Relaxed structures: SnPtO4

The amount of Fe in SnPtO4 was varied, by putting it in place of one Pt atom in cells of 48 and 24 atoms. In each cell the atoms and the lattice relaxed.

Fe substituting for Pt in SnPtO4 (I41md), 25% Fe, spin-polarized, relaxed in r2SCAN:
24
Lattice="0 0 6.3492 -6.5519 0 0 0 -6.5944 0" pbc="T T T"
Sn 0 0 1.538
O -3.276 -5.306 1.589
O 0 -4.558 1.551
Pt -3.276 -3.297 1.585
O 0 -2.037 1.551
O -3.276 -1.288 1.589
O -4.525 -3.297 3.12
O -2.027 -3.297 3.12
Sn 0 -3.297 3.167
O -5.277 0 3.194
Pt -3.276 0 3.156
O -1.275 0 3.194
O -3.276 -5.331 4.691
Sn -3.276 -3.297 4.719
O -3.276 -1.263 4.691
O 0 -4.571 4.784
O 0 -2.024 4.784
Fe 0 0 4.766
O -4.545 -3.297 6.343
O -2.007 -3.297 6.343
Pt 0 -3.297 6.336
O -5.288 0 6.284
Sn -3.276 0 6.306
O -1.264 0 6.284

Fe substituting for Pt in SnPtO4 (I41md), 25% Fe, spin-polarized, relaxed in PBEsol (doubtful):
24
Lattice="0 0 6.3412 -6.5131 0 0 0 -6.5287 0" pbc="T T T"
O -4.516 -3.264 0.004
O -1.997 -3.264 0.004
O 0 -4.507 1.53
O 0 -2.021 1.53
Sn 0 0 1.53
O -3.257 -5.268 1.594
Pt -3.257 -3.264 1.582
O -3.257 -1.261 1.594
O -4.501 -3.264 3.118
O -2.012 -3.264 3.118
Sn 0 -3.264 3.163
Pt -3.257 0 3.184
O -5.285 0 3.25
O -1.228 0 3.25
O -3.257 -5.276 4.703
Sn -3.257 -3.264 4.723
O -3.257 -1.253 4.703
Fe 0 0 4.75
O 0 -4.582 4.771
O 0 -1.946 4.771
O -5.306 0 6.189
O -1.207 0 6.189
Pt 0 -3.264 6.329
Sn -3.257 0 6.301
